Relaxed crystal structures

TlFeTe2 (I-4m2), relaxed in r2SCAN+rVV10:
{"group": "I-4m2", "cell": {"a": 4.151, "c": 14.081}, "sites": [["Tl", "2a", 0, 0, 0], ["Fe", "2c", 0, 0.5, 0.25], ["Te", "4e", 0, 0, 0.3557]]}

TlFeTe2 (C2/c), relaxed in r2SCAN+rVV10:
{"group": "C2/c", "cell": {"a": 11.507, "b": 11.5, "c": 15.945, "beta": 105.12}, "sites": [["Tl", "8f", 0.4233, 0.2335, 0.1147], ["Tl", "8f", 0.1885, 0.0077, 0.6199], ["Fe", "8f", 0.408, 0.1664, 0.8404], ["Fe", "8f", 0.1566, 0.0895, 0.3534], ["Te", "4e", 0, 0.9638, 0.25], ["Te", "4e", 0, 0.4722, 0.25], ["Te", "8f", 0.1898, 0.4482, 0.0583], ["Te", "8f", 0.2591, 0.2217, 0.2673], ["Te", "8f", 0.4486, 0.3002, 0.5464]]}

TlFeTe2 (P21/c), relaxed in r2SCAN+rVV10:
{"group": "P2_1/c", "cell": {"a": 6.945, "b": 10.796, "c": 6.855, "beta": 77.17}, "sites": [["Tl", "4e", 0.3418, 0.8762, 0.4007], ["Fe", "4e", 0.0764, 0.1219, 0.0679], ["Te", "4e", 0.2844, 0.9381, 0.9084], ["Te", "4e", 0.1545, 0.1653, 0.4087]]}

TlGaTe2 (P21/c), no spin, relaxed in r2SCAN+rVV10:
{"group": "P2_1/c", "cell": {"a": 6.884, "b": 11.183, "c": 6.824, "beta": 75.88}, "sites": [["Tl", "4e", 0.3683, 0.8651, 0.3916], ["Ga", "4e", 0.0825, 0.1309, 0.09], ["Te", "4e", 0.2827, 0.9396, 0.918], ["Te", "4e", 0.1578, 0.1533, 0.447]]}

TlFeTe2 (P21/c), relaxed in r2SCAN+rVV10:
{"group": "P2_1/c", "cell": {"a": 8.151, "b": 21.437, "c": 6.947, "beta": 56.16}, "sites": [["Tl", "4e", 0.4979, 0.0661, 0.3105], ["Tl", "4e", 0.8441, 0.1826, 0.779], ["Fe", "4e", 0.0791, 0.0619, 0.0357], ["Fe", "4e", 0.2458, 0.1851, 0.0651], ["Te", "4e", -0.0223, 0.9637, 0.2838], ["Te", "4e", 0.4454, 0.0889, 0.8453], ["Te", "4e", 0.8811, 0.159, 0.2612], ["Te", "4e", 0.331, 0.2093, 0.3617]]}

TlFeTe2 (P21/c), relaxed in HSE06:
{"group": "P2_1/c", "cell": {"a": 7.403, "b": 11.056, "c": 7.033, "beta": 74.41}, "sites": [["Tl", "4e", 0.3082, 0.8865, 0.4073], ["Fe", "4e", 0.0709, 0.1238, 0.0515], ["Te", "4e", 0.2747, 0.9394, 0.9031], ["Te", "4e", 0.1467, 0.1678, 0.3835]]}

TlFeTe2 (Fdd2), relaxed in r2SCAN+rVV10:
{"group": "Fdd2", "cell": {"a": 10.764, "b": 31.789, "c": 8.649}, "sites": [["Tl", "8a", 0, 0, 0.495], ["Tl", "16b", 0.7184, 0.0814, 0.9397], ["Fe", "8a", 0, 0, -0.0255], ["Fe", "16b", 0.1583, 0.0814, 0.9694], ["Te", "16b", 0.188, 0.0159, 0.8027], ["Te", "16b", 0.9799, 0.064, 0.1541], ["Te", "16b", 0.3685, 0.0963, 0.0985]]}

FeInTe2 (Fdd2), relaxed in r2SCAN+rVV10:
{"group": "Fdd2", "cell": {"a": 10.67, "b": 31.284, "c": 8.662}, "sites": [["In", "8a", 0, 0, 0.495], ["In", "16b", 0.7166, 0.0779, 0.8964], ["Fe", "8a", 0, 0, 0.9613], ["Fe", "16b", 0.1535, 0.0816, 0.9519], ["Te", "16b", 0.1848, 0.0164, 0.7827], ["Te", "16b", 0.9707, 0.0663, 0.1327], ["Te", "16b", 0.3656, 0.0944, 0.0857]]}

FeAuTe2 (I-42d), relaxed in r2SCAN+rVV10:
{"group": "I-42d", "cell": {"a": 6.158, "c": 11.876}, "sites": [["Au", "4a", 0, 0, 0], ["Fe", "4b", 0, 0, 0.5], ["Te", "8d", 0.2717, 0.25, 0.125]]}
